Relaxed structures from a DFT study of CCHCHC adsorbed on Ir(111) precovered with 3.9 O per nm²

They can include metastable forms and reference structures, such as a clean host or a free molecule. Learned potentials proposed many of the starting structures, and made any amorphous part.

A slab (C4H2Ir96O4), relaxed in rev-vdW-DF2 with the first 64 atoms held:
106
Lattice="10.9144 0 0 -5.4572 9.4522 0 0 0 27.5" pbc="T T F"
Ir 1.364 0.788 6
Ir 4.093 0.788 6
Ir 6.822 0.788 6
Ir 9.55 0.788 6
Ir 0 3.151 6
Ir 2.729 3.151 6
Ir 5.457 3.151 6
Ir 8.186 3.151 6
Ir -1.364 5.514 6
Ir 1.364 5.514 6
Ir 4.093 5.514 6
Ir 6.822 5.514 6
Ir -2.729 7.877 6
Ir 0 7.877 6
Ir 2.729 7.877 6
Ir 5.457 7.877 6
Ir 0 0 8.228
Ir 2.729 0 8.228
Ir 5.457 0 8.228
Ir 8.186 0 8.228
Ir -1.364 2.363 8.228
Ir 1.364 2.363 8.228
Ir 4.093 2.363 8.228
Ir 6.822 2.363 8.228
Ir -2.729 4.726 8.228
Ir 0 4.726 8.228
Ir 2.729 4.726 8.228
Ir 5.457 4.726 8.228
Ir -4.093 7.089 8.228
Ir -1.364 7.089 8.228
Ir 1.364 7.089 8.228
Ir 4.093 7.089 8.228
Ir 0 1.575 10.456
Ir 2.729 1.575 10.456
Ir 5.457 1.575 10.456
Ir 8.186 1.575 10.456
Ir -1.364 3.938 10.456
Ir 1.364 3.938 10.456
Ir 4.093 3.938 10.456
Ir 6.822 3.938 10.456
Ir -2.729 6.301 10.456
Ir 0 6.301 10.456
Ir 2.729 6.301 10.456
Ir 5.457 6.301 10.456
Ir -4.093 8.665 10.456
Ir -1.364 8.665 10.456
Ir 1.364 8.665 10.456
Ir 4.093 8.665 10.456
Ir 1.364 0.788 12.684
Ir 4.093 0.788 12.684
Ir 6.822 0.788 12.684
Ir 9.55 0.788 12.684
Ir 0 3.151 12.684
Ir 2.729 3.151 12.684
Ir 5.457 3.151 12.684
Ir 8.186 3.151 12.684
Ir -1.364 5.514 12.684
Ir 1.364 5.514 12.684
Ir 4.093 5.514 12.684
Ir 6.822 5.514 12.684
Ir -2.729 7.877 12.684
Ir 0 7.877 12.684
Ir 2.729 7.877 12.684
Ir 5.457 7.877 12.684
Ir 0 0.009 14.901
Ir 5.457 0 14.879
Ir 1.367 2.342 14.917
Ir 4.094 2.36 14.878
Ir 6.821 2.354 14.944
Ir 9.548 2.355 14.864
Ir 0.019 4.725 14.899
Ir 2.727 4.72 14.879
Ir 5.454 4.735 14.918
Ir 8.181 4.72 14.866
Ir -4.085 7.078 14.897
Ir -1.374 7.09 14.927
Ir 1.357 7.09 14.875
Ir 4.098 7.089 14.88
Ir 2.741 9.433 14.914
Ir -2.726 9.447 14.959
Ir 8.131 1.513 17.125
Ir 5.468 1.571 17.142
Ir -1.337 3.939 17.091
Ir 6.749 3.901 17.127
Ir 1.37 3.967 17.108
Ir 4.11 3.988 17.142
Ir 0.042 6.263 17.105
Ir 2.724 6.293 17.069
Ir 5.422 6.275 17.137
Ir -4.117 8.639 17.14
Ir 1.425 8.644 17.145
Ir 4.07 8.631 17.14
Ir 2.648 1.54 17.225
Ir -0.03 1.571 17.201
Ir -2.736 6.259 17.195
Ir -1.419 8.59 17.225
O 4.139 0.803 18.442
C 9.51 2.402 18.422
O 2.73 3.218 18.437
C 8.206 4.651 18.416
O 0.073 7.822 18.433
O 5.433 7.848 18.459
C 8.927 2.765 19.689
C 8.229 3.969 19.686
H 7.665 4.33 20.55
H 8.956 2.099 20.555

A slab (C4H2Ir96O4), relaxed in rev-vdW-DF2 with the first 64 atoms held:
106
Lattice="10.9144 0 0 -5.4572 9.4522 0 0 0 27.5" pbc="T T F"
Ir 1.364 0.788 6
Ir 4.093 0.788 6
Ir 6.822 0.788 6
Ir 9.55 0.788 6
Ir 0 3.151 6
Ir 2.729 3.151 6
Ir 5.457 3.151 6
Ir 8.186 3.151 6
Ir -1.364 5.514 6
Ir 1.364 5.514 6
Ir 4.093 5.514 6
Ir 6.822 5.514 6
Ir -2.729 7.877 6
Ir 0 7.877 6
Ir 2.729 7.877 6
Ir 5.457 7.877 6
Ir 0 0 8.228
Ir 2.729 0 8.228
Ir 5.457 0 8.228
Ir 8.186 0 8.228
Ir -1.364 2.363 8.228
Ir 1.364 2.363 8.228
Ir 4.093 2.363 8.228
Ir 6.822 2.363 8.228
Ir -2.729 4.726 8.228
Ir 0 4.726 8.228
Ir 2.729 4.726 8.228
Ir 5.457 4.726 8.228
Ir -4.093 7.089 8.228
Ir -1.364 7.089 8.228
Ir 1.364 7.089 8.228
Ir 4.093 7.089 8.228
Ir 0 1.575 10.456
Ir 2.729 1.575 10.456
Ir 5.457 1.575 10.456
Ir 8.186 1.575 10.456
Ir -1.364 3.938 10.456
Ir 1.364 3.938 10.456
Ir 4.093 3.938 10.456
Ir 6.822 3.938 10.456
Ir -2.729 6.301 10.456
Ir 0 6.301 10.456
Ir 2.729 6.301 10.456
Ir 5.457 6.301 10.456
Ir -4.093 8.665 10.456
Ir -1.364 8.665 10.456
Ir 1.364 8.665 10.456
Ir 4.093 8.665 10.456
Ir 1.364 0.788 12.684
Ir 4.093 0.788 12.684
Ir 6.822 0.788 12.684
Ir 9.55 0.788 12.684
Ir 0 3.151 12.684
Ir 2.729 3.151 12.684
Ir 5.457 3.151 12.684
Ir 8.186 3.151 12.684
Ir -1.364 5.514 12.684
Ir 1.364 5.514 12.684
Ir 4.093 5.514 12.684
Ir 6.822 5.514 12.684
Ir -2.729 7.877 12.684
Ir 0 7.877 12.684
Ir 2.729 7.877 12.684
Ir 5.457 7.877 12.684
Ir -0.004 0.012 14.904
Ir 1.367 2.341 14.912
Ir 6.808 2.348 14.934
Ir -1.366 2.365 14.871
Ir 4.09 2.359 14.874
Ir 0.022 4.724 14.898
Ir 2.732 4.722 14.876
Ir 5.465 4.717 14.941
Ir 8.19 4.716 14.873
Ir -4.084 7.073 14.898
Ir -1.375 7.09 14.924
Ir 1.36 7.093 14.872
Ir 4.101 7.09 14.875
Ir -0.003 9.449 14.876
Ir 2.732 9.449 14.937
Ir -2.729 9.443 14.96
Ir 5.426 1.547 17.12
Ir 8.101 1.515 17.14
Ir 6.737 3.877 17.144
Ir -1.284 3.967 17.13
Ir 1.384 3.97 17.101
Ir 4.097 3.985 17.145
Ir 0.052 6.274 17.097
Ir 2.729 6.294 17.065
Ir 5.42 6.27 17.133
Ir -4.126 8.633 17.138
Ir 1.415 8.631 17.15
Ir 4.064 8.631 17.135
Ir 2.638 1.536 17.227
Ir -0.031 1.558 17.19
Ir -2.747 6.264 17.183
Ir -1.428 8.583 17.23
C 9.527 2.399 18.395
O 2.73 3.214 18.444
C -2.694 4.668 18.389
O 0.066 7.822 18.442
O 4.123 0.794 18.45
O 5.428 7.845 18.46
C 8.379 2.394 19.253
C 7.638 3.679 19.25
H 8.212 1.651 20.036
H 6.912 3.91 20.034

A slab (C4H2Ir96O4), relaxed in rev-vdW-DF2 with the first 64 atoms held:
106
Lattice="10.9144 0 0 -5.4572 9.4522 0 0 0 27.5" pbc="T T F"
Ir 1.364 0.788 6
Ir 4.093 0.788 6
Ir 6.822 0.788 6
Ir 9.55 0.788 6
Ir 0 3.151 6
Ir 2.729 3.151 6
Ir 5.457 3.151 6
Ir 8.186 3.151 6
Ir -1.364 5.514 6
Ir 1.364 5.514 6
Ir 4.093 5.514 6
Ir 6.822 5.514 6
Ir -2.729 7.877 6
Ir 0 7.877 6
Ir 2.729 7.877 6
Ir 5.457 7.877 6
Ir 0 0 8.228
Ir 2.729 0 8.228
Ir 5.457 0 8.228
Ir 8.186 0 8.228
Ir -1.364 2.363 8.228
Ir 1.364 2.363 8.228
Ir 4.093 2.363 8.228
Ir 6.822 2.363 8.228
Ir -2.729 4.726 8.228
Ir 0 4.726 8.228
Ir 2.729 4.726 8.228
Ir 5.457 4.726 8.228
Ir -4.093 7.089 8.228
Ir -1.364 7.089 8.228
Ir 1.364 7.089 8.228
Ir 4.093 7.089 8.228
Ir 0 1.575 10.456
Ir 2.729 1.575 10.456
Ir 5.457 1.575 10.456
Ir 8.186 1.575 10.456
Ir -1.364 3.938 10.456
Ir 1.364 3.938 10.456
Ir 4.093 3.938 10.456
Ir 6.822 3.938 10.456
Ir -2.729 6.301 10.456
Ir 0 6.301 10.456
Ir 2.729 6.301 10.456
Ir 5.457 6.301 10.456
Ir -4.093 8.665 10.456
Ir -1.364 8.665 10.456
Ir 1.364 8.665 10.456
Ir 4.093 8.665 10.456
Ir 1.364 0.788 12.684
Ir 4.093 0.788 12.684
Ir 6.822 0.788 12.684
Ir 9.55 0.788 12.684
Ir 0 3.151 12.684
Ir 2.729 3.151 12.684
Ir 5.457 3.151 12.684
Ir 8.186 3.151 12.684
Ir -1.364 5.514 12.684
Ir 1.364 5.514 12.684
Ir 4.093 5.514 12.684
Ir 6.822 5.514 12.684
Ir -2.729 7.877 12.684
Ir 0 7.877 12.684
Ir 2.729 7.877 12.684
Ir 5.457 7.877 12.684
Ir 8.182 4.73 14.843
Ir 5.454 0.004 14.871
Ir -1.357 2.372 14.889
Ir 1.374 2.356 14.944
Ir 4.1 2.354 14.87
Ir 6.85 2.358 14.911
Ir 0.002 4.72 14.887
Ir 2.737 4.708 14.902
Ir 5.46 4.718 14.937
Ir -1.358 7.091 14.945
Ir 1.357 7.101 14.895
Ir 4.08 7.084 14.931
Ir 6.824 7.078 14.893
Ir -2.741 9.438 14.934
Ir 2.732 9.436 14.904
Ir 5.455 9.45 14.88
Ir 2.648 1.523 17.144
Ir 0.006 1.621 17.147
Ir 5.54 1.608 17.132
Ir 8.222 1.558 17.083
Ir -1.387 3.942 17.132
Ir 1.324 3.913 17.135
Ir 6.847 3.948 17.099
Ir -2.707 6.284 17.134
Ir 0.011 6.284 17.117
Ir 2.697 6.275 17.137
Ir 5.413 6.256 17.121
Ir -4.121 8.62 17.123
Ir -1.444 8.615 17.148
Ir 4.104 3.927 17.19
Ir 4.012 8.612 17.238
Ir 1.334 8.651 17.203
C 5.44 0.046 18.404
C 4.129 2.314 18.384
O 9.569 0.842 18.455
O 8.18 4.731 18.469
O 1.347 5.483 18.465
O 5.492 7.811 18.457
C 4.288 0.044 19.258
C 3.551 1.331 19.253
H 2.826 1.565 20.036
H -1.341 8.752 20.039

A slab (C4H2Ir96O4), relaxed in rev-vdW-DF2 with the first 64 atoms held:
106
Lattice="10.9144 0 0 -5.4572 9.4522 0 0 0 27.5" pbc="T T F"
Ir 1.364 0.788 6
Ir 4.093 0.788 6
Ir 6.822 0.788 6
Ir 9.55 0.788 6
Ir 0 3.151 6
Ir 2.729 3.151 6
Ir 5.457 3.151 6
Ir 8.186 3.151 6
Ir -1.364 5.514 6
Ir 1.364 5.514 6
Ir 4.093 5.514 6
Ir 6.822 5.514 6
Ir -2.729 7.877 6
Ir 0 7.877 6
Ir 2.729 7.877 6
Ir 5.457 7.877 6
Ir 0 0 8.228
Ir 2.729 0 8.228
Ir 5.457 0 8.228
Ir 8.186 0 8.228
Ir -1.364 2.363 8.228
Ir 1.364 2.363 8.228
Ir 4.093 2.363 8.228
Ir 6.822 2.363 8.228
Ir -2.729 4.726 8.228
Ir 0 4.726 8.228
Ir 2.729 4.726 8.228
Ir 5.457 4.726 8.228
Ir -4.093 7.089 8.228
Ir -1.364 7.089 8.228
Ir 1.364 7.089 8.228
Ir 4.093 7.089 8.228
Ir 0 1.575 10.456
Ir 2.729 1.575 10.456
Ir 5.457 1.575 10.456
Ir 8.186 1.575 10.456
Ir -1.364 3.938 10.456
Ir 1.364 3.938 10.456
Ir 4.093 3.938 10.456
Ir 6.822 3.938 10.456
Ir -2.729 6.301 10.456
Ir 0 6.301 10.456
Ir 2.729 6.301 10.456
Ir 5.457 6.301 10.456
Ir -4.093 8.665 10.456
Ir -1.364 8.665 10.456
Ir 1.364 8.665 10.456
Ir 4.093 8.665 10.456
Ir 1.364 0.788 12.684
Ir 4.093 0.788 12.684
Ir 6.822 0.788 12.684
Ir 9.55 0.788 12.684
Ir 0 3.151 12.684
Ir 2.729 3.151 12.684
Ir 5.457 3.151 12.684
Ir 8.186 3.151 12.684
Ir -1.364 5.514 12.684
Ir 1.364 5.514 12.684
Ir 4.093 5.514 12.684
Ir 6.822 5.514 12.684
Ir -2.729 7.877 12.684
Ir 0 7.877 12.684
Ir 2.729 7.877 12.684
Ir 5.457 7.877 12.684
Ir 5.459 0.002 14.868
Ir 6.841 2.346 14.892
Ir -1.359 2.357 14.873
Ir 1.371 2.356 14.943
Ir 4.095 2.355 14.87
Ir -0.007 4.715 14.905
Ir 2.737 4.708 14.902
Ir 5.461 4.712 14.932
Ir 8.18 4.728 14.874
Ir -1.349 7.099 14.926
Ir 1.362 7.102 14.898
Ir 4.074 7.085 14.934
Ir 6.813 7.084 14.877
Ir -2.74 9.438 14.928
Ir 2.738 9.449 14.946
Ir 5.454 9.451 14.877
Ir 2.656 1.527 17.139
Ir 5.514 1.591 17.107
Ir 1.323 3.906 17.13
Ir -1.384 3.961 17.127
Ir 6.836 3.982 17.113
Ir 5.454 6.228 17.127
Ir -2.705 6.303 17.065
Ir -0.024 6.266 17.128
Ir 2.695 6.277 17.133
Ir -4.111 8.611 17.119
Ir -1.437 8.616 17.149
Ir 0.038 1.599 17.156
Ir 8.191 1.575 17.187
Ir 4.106 3.933 17.188
Ir 1.332 8.646 17.197
Ir 4.023 8.591 17.233
C 5.442 0.046 18.406
O 9.63 0.806 18.439
C 4.137 2.32 18.382
O 8.181 3.228 18.46
O 1.34 5.483 18.458
O 5.497 7.793 18.451
C 3.553 1.337 19.249
C 4.29 0.05 19.259
H 2.826 1.574 20.03
H -1.342 8.761 20.043

A slab (C4H2Ir96O4), relaxed in rev-vdW-DF2 with the first 64 atoms held:
106
Lattice="10.9144 0 0 -5.4572 9.4522 0 0 0 27.5" pbc="T T F"
Ir 1.364 0.788 6
Ir 4.093 0.788 6
Ir 6.822 0.788 6
Ir 9.55 0.788 6
Ir 0 3.151 6
Ir 2.729 3.151 6
Ir 5.457 3.151 6
Ir 8.186 3.151 6
Ir -1.364 5.514 6
Ir 1.364 5.514 6
Ir 4.093 5.514 6
Ir 6.822 5.514 6
Ir -2.729 7.877 6
Ir 0 7.877 6
Ir 2.729 7.877 6
Ir 5.457 7.877 6
Ir 0 0 8.228
Ir 2.729 0 8.228
Ir 5.457 0 8.228
Ir 8.186 0 8.228
Ir -1.364 2.363 8.228
Ir 1.364 2.363 8.228
Ir 4.093 2.363 8.228
Ir 6.822 2.363 8.228
Ir -2.729 4.726 8.228
Ir 0 4.726 8.228
Ir 2.729 4.726 8.228
Ir 5.457 4.726 8.228
Ir -4.093 7.089 8.228
Ir -1.364 7.089 8.228
Ir 1.364 7.089 8.228
Ir 4.093 7.089 8.228
Ir 0 1.575 10.456
Ir 2.729 1.575 10.456
Ir 5.457 1.575 10.456
Ir 8.186 1.575 10.456
Ir -1.364 3.938 10.456
Ir 1.364 3.938 10.456
Ir 4.093 3.938 10.456
Ir 6.822 3.938 10.456
Ir -2.729 6.301 10.456
Ir 0 6.301 10.456
Ir 2.729 6.301 10.456
Ir 5.457 6.301 10.456
Ir -4.093 8.665 10.456
Ir -1.364 8.665 10.456
Ir 1.364 8.665 10.456
Ir 4.093 8.665 10.456
Ir 1.364 0.788 12.684
Ir 4.093 0.788 12.684
Ir 6.822 0.788 12.684
Ir 9.55 0.788 12.684
Ir 0 3.151 12.684
Ir 2.729 3.151 12.684
Ir 5.457 3.151 12.684
Ir 8.186 3.151 12.684
Ir -1.364 5.514 12.684
Ir 1.364 5.514 12.684
Ir 4.093 5.514 12.684
Ir 6.822 5.514 12.684
Ir -2.729 7.877 12.684
Ir 0 7.877 12.684
Ir 2.729 7.877 12.684
Ir 5.457 7.877 12.684
Ir 0 0.007 14.899
Ir 1.367 2.359 14.926
Ir 4.093 2.358 14.88
Ir 6.824 2.355 14.941
Ir 9.549 2.352 14.863
Ir 0.002 4.738 14.897
Ir 2.728 4.718 14.876
Ir 5.466 4.746 14.899
Ir 8.179 4.726 14.86
Ir -4.082 7.08 14.897
Ir 1.359 7.092 14.876
Ir 4.083 7.077 14.907
Ir -2.733 9.428 14.935
Ir 0 9.449 14.879
Ir 2.741 9.432 14.919
Ir -1.357 7.085 14.959
Ir 8.147 1.512 17.127
Ir 2.685 1.586 17.135
Ir 5.446 1.594 17.136
Ir -1.359 3.924 17.075
Ir 1.421 3.899 17.109
Ir 4.133 3.947 17.068
Ir 6.763 3.904 17.133
Ir 2.743 6.256 17.134
Ir 5.429 6.278 17.131
Ir -4.113 8.636 17.138
Ir 4.061 8.619 17.133
Ir 0.013 1.583 17.198
Ir -2.737 6.25 17.205
Ir 0.003 6.262 17.197
Ir -1.436 8.624 17.227
Ir 1.423 8.679 17.153
O 4.066 0.85 18.449
C -1.385 2.398 18.414
C 8.216 4.639 18.431
O 0.07 7.914 18.43
O 1.43 5.444 18.459
O 5.436 7.851 18.459
C 8.988 2.771 19.699
C 8.287 3.969 19.708
H 9.046 2.11 20.567
H 7.747 4.335 20.585

A slab (Ir96O4), relaxed in rev-vdW-DF2 with the first 64 atoms held:
100
Lattice="10.9144 0 0 -5.4572 9.4522 0 0 0 27.5" pbc="T T F"
Ir 1.364 0.788 6
Ir 4.093 0.788 6
Ir 6.822 0.788 6
Ir 9.55 0.788 6
Ir 0 3.151 6
Ir 2.729 3.151 6
Ir 5.457 3.151 6
Ir 8.186 3.151 6
Ir -1.364 5.514 6
Ir 1.364 5.514 6
Ir 4.093 5.514 6
Ir 6.822 5.514 6
Ir -2.729 7.877 6
Ir 0 7.877 6
Ir 2.729 7.877 6
Ir 5.457 7.877 6
Ir 0 0 8.228
Ir 2.729 0 8.228
Ir 5.457 0 8.228
Ir 8.186 0 8.228
Ir -1.364 2.363 8.228
Ir 1.364 2.363 8.228
Ir 4.093 2.363 8.228
Ir 6.822 2.363 8.228
Ir -2.729 4.726 8.228
Ir 0 4.726 8.228
Ir 2.729 4.726 8.228
Ir 5.457 4.726 8.228
Ir -4.093 7.089 8.228
Ir -1.364 7.089 8.228
Ir 1.364 7.089 8.228
Ir 4.093 7.089 8.228
Ir 0 1.575 10.456
Ir 2.729 1.575 10.456
Ir 5.457 1.575 10.456
Ir 8.186 1.575 10.456
Ir -1.364 3.938 10.456
Ir 1.364 3.938 10.456
Ir 4.093 3.938 10.456
Ir 6.822 3.938 10.456
Ir -2.729 6.301 10.456
Ir 0 6.301 10.456
Ir 2.729 6.301 10.456
Ir 5.457 6.301 10.456
Ir -4.093 8.665 10.456
Ir -1.364 8.665 10.456
Ir 1.364 8.665 10.456
Ir 4.093 8.665 10.456
Ir 1.364 0.788 12.684
Ir 4.093 0.788 12.684
Ir 6.822 0.788 12.684
Ir 9.55 0.788 12.684
Ir 0 3.151 12.684
Ir 2.729 3.151 12.684
Ir 5.457 3.151 12.684
Ir 8.186 3.151 12.684
Ir -1.364 5.514 12.684
Ir 1.364 5.514 12.684
Ir 4.093 5.514 12.684
Ir 6.822 5.514 12.684
Ir -2.729 7.877 12.684
Ir 0 7.877 12.684
Ir 2.729 7.877 12.684
Ir 5.457 7.877 12.684
Ir 2.735 0.002 14.946
Ir 5.46 0.002 14.88
Ir 6.804 2.349 14.914
Ir 1.38 2.352 14.913
Ir 4.095 2.362 14.879
Ir 9.549 2.358 14.885
Ir 0.014 4.733 14.914
Ir 2.733 4.723 14.887
Ir 5.45 4.73 14.919
Ir 8.186 4.724 14.887
Ir -4.09 7.09 14.883
Ir -1.363 7.108 14.921
Ir 1.366 7.091 14.883
Ir 4.096 7.088 14.884
Ir 2.729 9.434 14.92
Ir -5.453 9.45 14.889
Ir -0.038 1.592 17.071
Ir 5.507 1.592 17.149
Ir 8.182 1.56 17.067
Ir -1.357 3.932 17.065
Ir 6.819 3.921 17.064
Ir 1.321 3.966 17.146
Ir 0.018 6.237 17.132
Ir -2.719 6.25 17.072
Ir 2.739 6.298 17.066
Ir -4.106 8.646 17.124
Ir 1.437 8.647 17.149
Ir 2.672 1.536 17.212
Ir 4.13 3.993 17.151
Ir 5.47 6.252 17.15
Ir -1.412 8.623 17.21
Ir 4.069 8.676 17.159
O 4.166 0.824 18.441
O 2.722 3.218 18.409
O 0.061 7.823 18.414
O 5.452 7.858 18.431
